Relaxed structures from a DFT study of interstitial H near the interface of amorphous HfO2 on amorphous InGaZnO4

They can include metastable forms and reference structures, such as a clean host or a free molecule. Learned potentials proposed many of the starting structures, and made any amorphous part.

A periodic cell (Ga20HHf40In20O160Zn20, charge +1), relaxed in HSE06:
261
Lattice="11 0 0 0 11 0 0 0 26.3517" pbc="T T T"
O 7.862 1.049 0.054
O 6.053 8.419 0.099
In 1.709 9.329 0.234
O 4.375 5.728 0.42
O 5.163 0.102 0.474
Ga 0.897 4.341 0.715
O 3.43 8.294 0.653
In 9.517 2.17 0.862
O 10.414 5.625 0.889
Zn 5.23 2.033 0.988
O 0.195 7.992 1.12
O 7.675 9.789 1.512
Zn 6.992 7.528 1.585
O 7.208 5.456 1.656
In 4.838 9.584 1.81
In 1.902 1.06 1.916
In 9.716 9.552 1.868
O 0.757 10.314 1.864
O 0.813 2.876 2.007
O 1.861 5.392 1.978
Zn 7.272 0.604 2.063
O 3.666 2.179 2.214
Ga 9.018 5.537 2.228
In 3.635 6.633 2.16
O 8.792 7.469 2.328
O 6.601 2.451 2.369
Ga 0.66 6.788 2.46
O 9.254 3.699 2.621
O 9.239 0.938 2.664
Zn 6.16 4.26 2.807
O 5.351 7.768 2.759
O 3.225 10.471 2.833
Zn 2.97 3.807 2.919
O 1.995 7.847 3.12
O 5.883 10.864 3.414
O 4.523 4.956 3.478
O 10.482 5.953 3.639
Ga 1.659 9.64 3.573
Zn 4.27 0.963 3.71
Zn 8.148 2.498 3.8
In 0.127 3.88 3.78
O 10.291 9.333 3.936
O 1.238 0.637 4.096
O 7.668 5.998 4.509
In 9.113 7.628 4.519
In 10.211 0.416 4.587
O 2.018 4.047 4.609
In 5.795 7.165 4.7
Ga 6.857 10.386 4.872
O 3.7 6.894 5.017
O 7.263 8.643 5.002
O 6.846 3.243 5.101
O 10.252 2.686 5.199
O 8.215 0.648 5.268
O 3.786 1.72 5.417
O 2.085 9.481 5.439
In 3.634 4.892 5.576
Ga 7.282 4.833 5.874
In 2.043 0.661 6.076
Zn 5.484 2.164 6.087
Ga 3.032 8.095 6.183
O 5.658 5.628 6.315
O 6.031 0.113 6.375
O 9.932 7.561 6.459
O 10.996 10.809 6.512
Zn 0.39 8.864 6.74
O 4.754 8.552 6.801
Ga 10.671 3.131 6.931
Ga 7.799 1.011 7.095
O 8.351 4.955 7.377
O 1.824 7.539 7.438
O 0.092 4.84 7.452
Ga 4.902 10.22 7.526
O 1.031 1.994 7.61
O 3.281 4.59 7.614
Ga 9.769 6.162 7.591
Zn 5.631 7.03 7.693
O 3.168 10.823 7.736
O 9.243 2.225 7.761
O 6.513 2.252 7.767
Zn 1.746 5.719 8.114
O 8.524 10.704 8.174
In 10.468 0.499 8.457
O 7.255 7.361 8.673
In 7.827 3.515 8.893
O 0.616 9.663 8.894
Zn 2.141 2.416 9.08
O 5.78 10.483 9.101
Ga 4.24 4.64 9.271
O 4.599 6.538 9.267
O 10.277 6.77 9.329
In 7.594 9.267 9.272
Ga 2.401 10.118 9.275
Zn 5.593 1.477 9.502
O 4 2.778 9.569
O 6.155 4.536 10.002
O 2.502 5.553 10.146
Ga 10.914 8.412 10.066
O 3.652 9.031 10.055
O 2.12 0.594 10.304
O 7.298 2.031 10.387
O 9.202 4.023 10.373
O 10.239 1.102 10.481
In 6.381 6.667 10.524
Ga 3.239 7.263 10.55
O 9.293 9.132 10.615
O 1.475 3.065 10.844
Ga 9.659 5.752 10.766
O 1.407 7.974 11.079
O 6.532 8.824 11.089
Ga 4.997 9.947 11.114
O 5.047 0.788 11.325
In 8.47 0.755 11.474
In 3.368 1.933 11.573
O 8.197 6.452 11.573
Zn 0.783 0.318 11.705
In 10.559 3.035 11.654
Zn 6.729 3.413 11.683
Ga 1.887 4.704 11.754
O 0.029 5.202 11.851
O 4.612 6.806 11.907
O 3.585 3.97 12.178
In 8.573 8.453 12.51
O 0.095 9.788 12.608
O 4.353 9.521 12.799
Ga 4.562 5.282 12.908
Ga 0.982 8.17 12.949
O 8.022 10.557 13.028
O 10.655 1.518 13.088
O 7.814 2.226 13.06
O 2.433 0.931 13.168
O 6.238 4.538 13.175
O 1.987 6.471 13.31
O 10.335 7.337 13.341
H 8.398 2.9 13.478
O 1.155 3.805 13.51
Zn 5.531 8.246 13.5
Zn 7.82 5.782 13.783
O 7.256 7.62 13.818
O 9.323 4.446 13.977
Zn 10.176 10.674 13.998
Hf 0.092 5.551 14.093
Zn 3.211 10.277 14.091
Hf 1.306 2.045 14.447
O 1.835 8.72 14.607
Hf 7.301 0.832 14.724
O 4.245 5.439 14.73
O 5.552 2.165 15.103
Hf 2.93 7.028 15.209
O 4.663 8.103 15.292
Hf 5.643 4.153 15.419
O 8.857 10.767 15.449
O 0.555 0.215 15.453
O 7.301 5.139 15.713
O 5.97 10.722 15.75
O 8.321 2.251 15.755
O 2.763 2.498 15.813
O 1.566 5.582 15.76
O 10.984 2.7 15.896
O 10.127 5.92 15.901
O 3.211 10.672 15.985
Hf 9.139 4.17 16.188
Hf 4.427 1.164 16.544
Hf 9.919 1.064 16.59
Hf 1.284 9.664 16.695
Hf 5.788 8.897 16.778
O 7.482 7.951 16.938
O 2.352 7.785 17.062
O 10.764 8.187 17.1
O 5.335 4.21 17.334
Hf 0.544 6.33 17.401
Hf 1.716 3.274 17.469
O 10.843 4.252 17.63
O 10.476 10.532 17.808
O 5.053 7.317 17.909
O 5.8 1.397 18.017
O 8.281 4.529 17.975
Hf 6.752 6.018 18.149
Hf 9.016 8.684 18.131
O 3.427 2.209 18.232
O 9.302 1.897 18.31
O 2.227 10.2 18.319
O 2.065 5.082 18.506
O 5.058 9.852 18.479
O 7.942 10.335 18.542
O 0.993 1.915 18.65
Hf 3.522 8.43 19.009
Hf 5.184 3.139 19.145
O 8.113 7.113 19.197
Hf 9.811 3.698 19.306
O 10.571 6.071 19.298
Hf 6.291 0.192 19.724
Hf 9.666 0.332 19.652
Hf 2.525 0.772 19.682
O 5.841 5.204 19.695
O 1.652 7.715 19.66
O 9.966 8.923 19.953
O 6.809 2.429 20.149
O 4.525 1.218 20.344
Hf 1.363 5.713 20.341
O 0.524 0.105 20.603
O 8.641 4.704 20.557
O 4.247 7.537 20.645
O 2.981 9.862 20.588
O 0.411 3.98 20.704
O 9.701 2.121 20.756
O 4.147 3.778 20.781
O 8.084 0.117 20.9
Hf 9.246 6.626 20.913
Hf 0.787 9.06 21.022
O 2.255 1.948 21.363
O 5.969 9.877 21.416
Hf 4.657 5.668 21.585
Hf 7.473 3.499 21.718
O 0.157 6.986 21.718
O 7.906 7.796 21.843
Hf 0.373 2.193 21.868
O 2.526 5.877 21.959
Hf 4.177 9.185 22.241
Hf 4.099 2.286 22.31
O 6.504 5.181 22.276
Hf 7.892 9.742 22.383
O 2.072 8.639 22.583
O 10.056 9.53 22.561
O 4.023 0.186 22.827
O 6.127 2.38 22.867
O 8.958 5.643 22.861
O 5.082 7.363 23.074
O 8.654 2.904 23.246
O 4.141 4.254 23.2
Hf 1.537 6.915 23.427
O 0.602 0.793 23.452
O 0.371 3.361 23.512
Hf 7.245 6.708 23.542
O 8.496 0.088 24.007
O 7.245 8.737 24.101
O 3.237 2.075 24.274
Hf 9.688 4.399 24.328
Hf 10.387 10.397 24.361
O 3.954 9.244 24.486
O 6.105 0.288 24.574
Hf 7.274 1.985 24.579
O 0.095 6.004 24.582
O 2.966 6.325 24.679
Hf 4.11 0.215 24.857
O 5.889 5.832 24.873
O 0.614 8.621 24.887
Hf 1.192 2.048 25.001
Hf 4.01 4.355 25.164
O 8.494 6.324 25.257
Hf 4.583 7.42 25.305
O 8.257 3.571 25.616
O 5.566 3.06 25.709
Hf 7.287 10.014 25.772
O 10.771 0.804 25.908
O 10.754 3.346 25.937
Hf 10.164 7.264 25.851
O 9.299 9.227 25.876
O 2.268 3.682 25.989
O 2.367 0.378 26.117
Zn 6.918 4.861 26.2

A periodic cell (Ga20HHf40In20O160Zn20, net moment 1 μB), relaxed in HSE06:
261
Lattice="11 0 0 0 11 0 0 0 26.3517" pbc="T T T"
O 7.879 1.048 0.056
O 6.056 8.404 0.105
In 1.717 9.313 0.242
O 4.376 5.72 0.422
O 5.176 0.086 0.472
Ga 0.88 4.331 0.716
O 3.433 8.275 0.656
In 9.533 2.148 0.882
O 10.399 5.606 0.882
Zn 5.228 2.023 1
O 0.192 7.972 1.121
O 7.664 9.779 1.513
Zn 6.973 7.483 1.587
O 7.189 5.415 1.68
In 4.837 9.562 1.806
In 1.882 1.036 1.911
In 9.703 9.535 1.863
O 0.742 10.293 1.854
O 0.788 2.851 1.998
O 1.851 5.375 1.972
Zn 7.269 0.591 2.059
O 3.647 2.146 2.202
Ga 9.005 5.509 2.215
In 3.636 6.604 2.181
O 8.778 7.443 2.313
O 6.607 2.419 2.369
Ga 0.649 6.764 2.459
O 9.241 3.668 2.624
O 9.248 0.891 2.659
O 5.349 7.747 2.771
O 3.204 10.44 2.817
Zn 2.946 3.774 2.899
Zn 6.187 4.217 2.903
O 1.981 7.827 3.108
O 5.855 10.84 3.39
O 4.497 4.899 3.462
O 10.464 5.926 3.63
Ga 1.634 9.615 3.567
Zn 4.237 0.925 3.704
Zn 8.15 2.455 3.83
In 0.102 3.848 3.787
O 10.284 9.296 3.924
O 1.215 0.606 4.095
O 7.651 5.991 4.532
In 9.102 7.598 4.513
In 10.186 0.372 4.588
O 1.989 4.02 4.585
In 5.783 7.185 4.736
Ga 6.836 10.377 4.846
O 6.78 3.275 5.034
O 3.679 6.855 4.951
O 7.271 8.645 4.981
O 8.171 0.663 5.239
O 10.205 2.643 5.189
O 3.741 1.692 5.394
O 2.054 9.438 5.424
In 3.623 4.858 5.539
Ga 7.248 4.82 5.891
In 2.011 0.622 6.083
Zn 5.431 2.159 6.056
Ga 2.996 8.034 6.133
O 5.972 0.086 6.327
O 5.629 5.624 6.306
O 9.904 7.501 6.458
O 10.952 10.745 6.493
O 4.737 8.489 6.732
Zn 0.371 8.796 6.755
Ga 10.627 3.051 6.936
Ga 7.725 0.973 7.086
O 0.055 4.763 7.432
O 8.317 4.901 7.396
O 1.803 7.435 7.374
Ga 4.863 10.16 7.476
O 0.989 1.923 7.595
O 3.281 4.524 7.555
Ga 9.75 6.095 7.584
O 6.461 2.246 7.703
Zn 5.543 6.977 7.727
O 3.12 10.726 7.7
O 9.183 2.173 7.763
Zn 1.729 5.618 8.08
O 8.44 10.597 8.077
In 10.378 0.384 8.428
O 7.163 7.302 8.705
O 0.577 9.536 8.836
In 7.789 3.465 8.913
O 5.729 10.429 9.044
Zn 2.003 2.281 9.163
Ga 4.192 4.554 9.239
O 4.484 6.455 9.254
O 10.22 6.67 9.332
In 7.533 9.211 9.277
Ga 2.351 10.02 9.251
Zn 5.482 1.413 9.457
O 3.909 2.712 9.556
O 6.092 4.507 9.965
O 3.601 8.926 10.011
O 2.372 5.415 10.095
Ga 10.877 8.33 10.063
O 2.119 0.489 10.275
O 7.16 1.982 10.289
O 10.078 0.909 10.388
Ga 3.13 7.153 10.532
O 8.951 3.982 10.636
In 6.296 6.618 10.557
O 9.256 9.027 10.596
Ga 9.58 5.708 10.79
O 1.317 2.781 10.941
O 1.363 7.898 11.075
O 6.452 8.792 11.088
Ga 4.888 9.861 11.101
O 4.992 0.689 11.29
In 8.322 0.719 11.379
Zn 0.622 0.6 11.561
In 3.348 1.871 11.574
Ga 1.673 4.438 11.613
O 8.146 6.47 11.619
Zn 6.807 3.435 11.664
O 10.966 5.227 11.901
O 4.502 6.758 11.861
O 3.432 3.939 12.177
In 9.887 3.273 12.482
In 8.575 8.476 12.533
O 0.252 9.937 12.566
O 4.228 9.444 12.79
O 7.92 2.219 12.904
Ga 4.411 5.258 12.891
Ga 1.031 8.316 12.961
O 8.035 10.542 13.003
O 6.164 4.625 13.087
O 10.734 1.553 13.18
O 2.587 1.025 13.304
O 1.995 6.68 13.446
O 10.367 7.486 13.37
Zn 5.527 8.313 13.504
O 1.081 3.903 13.596
Zn 7.744 5.86 13.769
O 7.233 7.694 13.85
O 9.352 4.633 14.004
Zn 10.265 10.719 13.963
Hf 0.206 5.735 14.143
Zn 3.239 10.338 14.137
H 7.397 3.428 14.273
Hf 1.384 2.111 14.473
Hf 7.388 0.953 14.64
O 4.267 5.501 14.727
O 1.839 8.843 14.73
O 5.578 2.221 15.06
Hf 2.988 7.129 15.263
O 4.708 8.205 15.323
Hf 5.714 4.22 15.37
O 8.941 10.875 15.38
O 0.641 0.303 15.51
O 6.078 10.814 15.724
O 8.397 2.328 15.775
O 7.327 5.298 15.775
O 1.635 5.666 15.819
O 2.818 2.59 15.855
O 0.038 2.772 15.934
O 10.194 6.002 15.934
O 3.321 10.735 16.046
Hf 9.183 4.261 16.216
Hf 4.493 1.257 16.533
Hf 9.975 1.129 16.586
Hf 1.315 9.726 16.712
Hf 5.843 9.019 16.779
O 7.523 8.045 16.931
O 2.408 7.847 17.129
O 10.815 8.244 17.135
O 5.39 4.211 17.3
Hf 1.754 3.33 17.494
Hf 0.606 6.399 17.452
O 10.883 4.32 17.656
O 10.485 10.58 17.817
O 5.103 7.383 17.898
O 5.838 1.439 18.038
O 8.321 4.566 17.984
Hf 6.764 6.076 18.102
Hf 9.048 8.732 18.137
O 9.336 1.941 18.323
O 3.464 2.264 18.262
O 2.261 10.246 18.349
O 2.106 5.13 18.55
O 5.103 9.893 18.518
O 7.966 10.379 18.562
O 1.027 1.965 18.675
Hf 3.553 8.477 19.008
Hf 5.225 3.193 19.139
O 8.138 7.146 19.18
Hf 9.839 3.733 19.313
O 10.596 6.113 19.324
Hf 6.312 0.232 19.743
Hf 9.679 0.376 19.656
Hf 2.559 0.817 19.687
O 5.849 5.249 19.657
O 1.671 7.748 19.678
O 9.985 8.952 19.97
O 6.837 2.47 20.166
O 4.554 1.247 20.369
Hf 1.381 5.746 20.373
O 0.535 0.143 20.616
O 8.656 4.736 20.553
O 4.267 7.566 20.648
O 3 9.894 20.609
O 0.431 4.01 20.725
O 9.713 2.161 20.769
O 4.18 3.808 20.785
O 8.105 0.147 20.922
Hf 9.257 6.654 20.906
Hf 0.807 9.096 21.03
O 2.278 1.978 21.384
O 5.989 9.9 21.438
Hf 4.676 5.695 21.576
Hf 7.516 3.523 21.731
O 0.166 7.009 21.74
Hf 0.391 2.214 21.875
O 7.917 7.808 21.853
O 2.55 5.911 21.98
Hf 4.192 9.204 22.247
Hf 4.126 2.31 22.315
O 6.515 5.198 22.266
Hf 7.905 9.756 22.388
O 2.083 8.665 22.597
O 10.07 9.541 22.573
O 4.036 0.204 22.839
O 6.156 2.405 22.881
O 8.956 5.632 22.862
O 5.094 7.37 23.082
O 4.153 4.267 23.203
O 8.693 2.895 23.253
Hf 1.539 6.942 23.441
O 0.61 0.801 23.457
O 0.392 3.372 23.525
Hf 7.251 6.711 23.551
O 8.507 0.1 24.013
O 7.257 8.746 24.108
O 3.256 2.096 24.292
Hf 9.688 4.408 24.341
Hf 10.397 10.404 24.37
O 3.971 9.25 24.494
O 6.116 0.298 24.578
Hf 7.306 1.981 24.576
O 0.1 6.01 24.588
O 2.963 6.328 24.689
Hf 4.119 0.222 24.865
O 5.897 5.832 24.879
O 0.62 8.622 24.891
Hf 1.198 2.052 25.003
Hf 3.998 4.349 25.165
O 8.499 6.335 25.254
Hf 4.587 7.412 25.308
O 8.241 3.587 25.605
O 5.56 3.07 25.735
Hf 7.282 10.013 25.779
O 10.786 0.801 25.917
O 10.741 3.334 25.936
Hf 10.161 7.264 25.853
O 9.305 9.234 25.884
O 2.257 3.683 25.995
O 2.372 0.366 26.115
Zn 6.852 4.807 26.233

A periodic cell (Ga20HHf40In20O160Zn20, charge -1), relaxed in HSE06:
261
Lattice="11 0 0 0 11 0 0 0 26.3517" pbc="T T T"
O 7.843 1.074 0.059
O 6.035 8.436 0.115
In 1.705 9.347 0.243
O 4.352 5.752 0.439
O 5.163 0.114 0.469
Ga 0.869 4.37 0.735
O 3.416 8.308 0.673
In 9.487 2.2 0.878
O 10.387 5.643 0.905
Zn 5.233 2.049 1.006
O 0.19 8.014 1.129
O 7.641 9.809 1.528
Zn 6.975 7.524 1.592
O 7.183 5.452 1.688
In 4.831 9.597 1.811
In 1.88 1.077 1.924
In 9.698 9.607 1.863
O 0.747 10.334 1.857
O 0.815 2.905 2.025
O 1.843 5.425 1.977
Zn 7.268 0.625 2.07
O 3.658 2.174 2.206
Ga 8.992 5.545 2.245
In 3.626 6.641 2.204
O 8.787 7.488 2.297
O 6.63 2.46 2.352
Ga 0.64 6.808 2.466
O 9.262 0.907 2.632
O 9.243 3.7 2.64
O 5.344 7.786 2.77
O 3.208 10.475 2.822
Zn 2.944 3.807 2.885
Zn 6.185 4.245 2.91
O 1.971 7.866 3.128
O 5.849 10.883 3.389
O 4.495 4.933 3.455
O 10.46 5.964 3.638
Ga 1.638 9.656 3.575
Zn 4.231 0.962 3.721
Zn 8.165 2.481 3.845
In 0.112 3.894 3.813
O 10.296 9.347 3.917
O 1.241 0.643 4.097
O 7.649 6.03 4.464
In 9.111 7.647 4.5
In 10.213 0.419 4.596
O 2.011 4.045 4.576
In 5.786 7.223 4.726
Ga 6.85 10.412 4.826
O 6.771 3.3 5.019
O 3.681 6.888 4.952
O 7.28 8.68 4.964
O 8.19 0.693 5.207
O 10.222 2.651 5.179
O 3.76 1.73 5.415
O 2.093 9.486 5.43
In 3.628 4.887 5.542
Ga 7.271 4.861 5.833
In 2.035 0.652 6.101
Zn 5.46 2.178 6.087
Ga 3.024 8.076 6.141
O 6.01 0.125 6.311
O 5.649 5.655 6.271
O 9.94 7.549 6.417
O 10.996 10.788 6.493
O 4.773 8.533 6.709
Zn 0.397 8.841 6.742
Ga 10.626 3.089 6.943
Ga 7.781 0.975 7.079
O 0.166 4.814 7.213
O 8.401 4.9 7.258
O 1.836 7.491 7.388
Ga 9.83 6.086 7.491
Ga 4.932 10.191 7.483
O 1.003 1.958 7.624
O 3.303 4.552 7.559
O 9.214 2.14 7.715
O 6.511 2.235 7.733
Zn 5.587 7.011 7.693
O 3.202 10.796 7.72
O 8.532 10.595 8.042
Zn 1.745 5.663 8.098
In 10.425 0.44 8.457
O 7.239 7.295 8.615
O 0.676 9.64 8.839
In 7.798 3.528 8.893
O 5.863 10.438 9.008
Zn 2.098 2.356 9.123
Ga 4.256 4.582 9.216
O 4.531 6.521 9.222
O 10.458 6.698 9.178
In 7.639 9.186 9.217
Ga 2.446 10.098 9.271
Zn 5.609 1.448 9.484
O 3.965 2.725 9.557
O 9.578 4.064 9.765
O 6.127 4.548 9.803
Ga 0.015 8.321 9.965
O 3.669 8.972 10.026
O 2.476 5.432 10.105
O 2.126 0.557 10.303
O 7.299 2.046 10.386
O 10.09 0.973 10.476
In 6.388 6.585 10.475
Ga 3.226 7.17 10.518
O 9.373 8.933 10.476
Ga 9.769 5.67 10.589
O 1.355 2.924 10.878
O 1.456 7.876 11.035
O 6.548 8.764 11.028
Ga 4.988 9.826 11.114
O 5.011 0.651 11.199
O 8.269 6.295 11.405
In 8.26 0.603 11.524
In 10.336 2.962 11.516
Zn 0.694 0.356 11.609
In 3.417 1.863 11.579
Ga 1.817 4.544 11.697
O 0.02 5.166 11.846
O 4.624 6.705 11.851
Zn 6.995 3.167 12.043
O 3.559 3.916 12.134
H 8.72 3.383 12.162
In 8.672 8.234 12.4
O 0.381 9.836 12.649
O 4.34 9.435 12.815
Ga 4.554 5.202 12.888
Ga 1.073 8.188 12.946
O 8.468 10.202 12.925
O 7.191 1.539 13.095
O 10.77 1.513 13.074
O 2.625 1.026 13.299
O 6.224 4.451 13.255
O 10.415 7.357 13.322
O 2.035 6.585 13.405
Zn 5.55 8.193 13.521
O 1.243 3.891 13.57
O 7.236 7.468 13.657
Zn 7.813 5.687 13.783
Zn 10.154 10.674 13.912
O 9.369 4.601 14.138
Hf 0.143 5.595 14.121
Zn 3.224 10.291 14.103
Hf 1.297 2.082 14.402
O 4.246 5.473 14.708
O 1.843 8.756 14.734
Hf 7.2 1.014 14.954
O 5.488 2.278 15.315
Hf 2.951 7.068 15.265
O 4.713 8.113 15.337
O 0.537 0.26 15.485
Hf 5.63 4.257 15.502
O 8.83 10.922 15.456
O 7.278 5.256 15.816
O 5.866 10.777 15.845
O 8.316 2.425 15.856
O 2.729 2.494 15.889
O 0.019 2.778 15.921
O 1.633 5.604 15.855
O 10.213 6.046 15.971
O 3.189 10.67 16.023
Hf 9.163 4.303 16.222
Hf 9.928 1.148 16.587
Hf 4.326 1.203 16.627
Hf 1.295 9.728 16.682
Hf 5.767 8.964 16.829
O 7.48 8.048 16.952
O 2.378 7.833 17.147
O 10.785 8.273 17.171
O 5.302 4.348 17.422
Hf 1.682 3.332 17.475
Hf 0.583 6.417 17.456
O 10.835 4.323 17.674
O 10.412 10.611 17.847
O 8.28 4.618 18.04
O 5.05 7.392 17.98
O 5.764 1.471 18.077
Hf 9.014 8.765 18.148
Hf 6.737 6.077 18.184
O 9.286 1.97 18.341
O 3.395 2.281 18.302
O 2.207 10.278 18.352
O 5.019 9.924 18.545
O 2.064 5.125 18.577
O 7.901 10.395 18.594
O 0.964 1.978 18.689
Hf 3.486 8.497 19.038
Hf 5.156 3.214 19.182
O 8.105 7.188 19.216
Hf 9.784 3.77 19.328
O 10.565 6.123 19.343
Hf 9.623 0.419 19.662
Hf 2.479 0.836 19.717
O 1.626 7.767 19.709
Hf 6.255 0.255 19.757
O 5.834 5.277 19.762
O 9.944 8.949 19.995
O 6.781 2.499 20.187
O 4.493 1.275 20.4
Hf 1.347 5.752 20.381
O 0.477 0.173 20.637
O 8.627 4.779 20.603
O 2.929 9.919 20.633
O 4.218 7.604 20.691
O 9.651 2.197 20.793
O 4.117 3.84 20.817
O 0.384 4.032 20.758
O 8.054 0.18 20.94
Hf 9.233 6.703 20.924
Hf 0.758 9.119 21.054
O 2.221 2.006 21.412
O 5.941 9.926 21.461
Hf 4.645 5.727 21.613
Hf 7.468 3.557 21.741
O 0.134 7.039 21.767
Hf 0.333 2.246 21.893
O 7.874 7.841 21.873
O 2.513 5.932 21.999
Hf 4.077 2.335 22.331
O 6.485 5.224 22.323
Hf 4.145 9.226 22.266
Hf 7.862 9.79 22.401
O 2.044 8.691 22.624
O 10.034 9.569 22.59
O 3.987 0.229 22.854
O 6.111 2.43 22.893
O 8.94 5.694 22.904
O 5.061 7.404 23.11
O 4.121 4.299 23.228
O 8.644 2.946 23.272
O 0.575 0.833 23.476
O 0.349 3.403 23.547
Hf 1.506 6.964 23.455
Hf 7.231 6.746 23.577
O 8.479 0.137 24.022
O 7.236 8.78 24.13
O 3.224 2.124 24.307
Hf 9.663 4.444 24.361
Hf 10.364 10.436 24.384
O 3.932 9.281 24.517
O 6.088 0.323 24.573
Hf 7.264 2.015 24.585
O 0.073 6.042 24.62
O 2.936 6.358 24.708
Hf 4.091 0.254 24.874
O 5.872 5.865 24.903
O 0.586 8.658 24.908
Hf 1.169 2.083 25.021
Hf 3.981 4.383 25.187
O 8.467 6.362 25.297
Hf 4.558 7.442 25.327
O 8.231 3.603 25.64
O 5.546 3.094 25.735
Hf 7.252 10.049 25.792
O 10.753 0.839 25.931
Hf 10.135 7.299 25.884
O 9.279 9.273 25.905
O 10.727 3.372 25.962
O 2.24 3.715 26.009
O 2.349 0.405 26.124
Zn 6.856 4.855 26.242
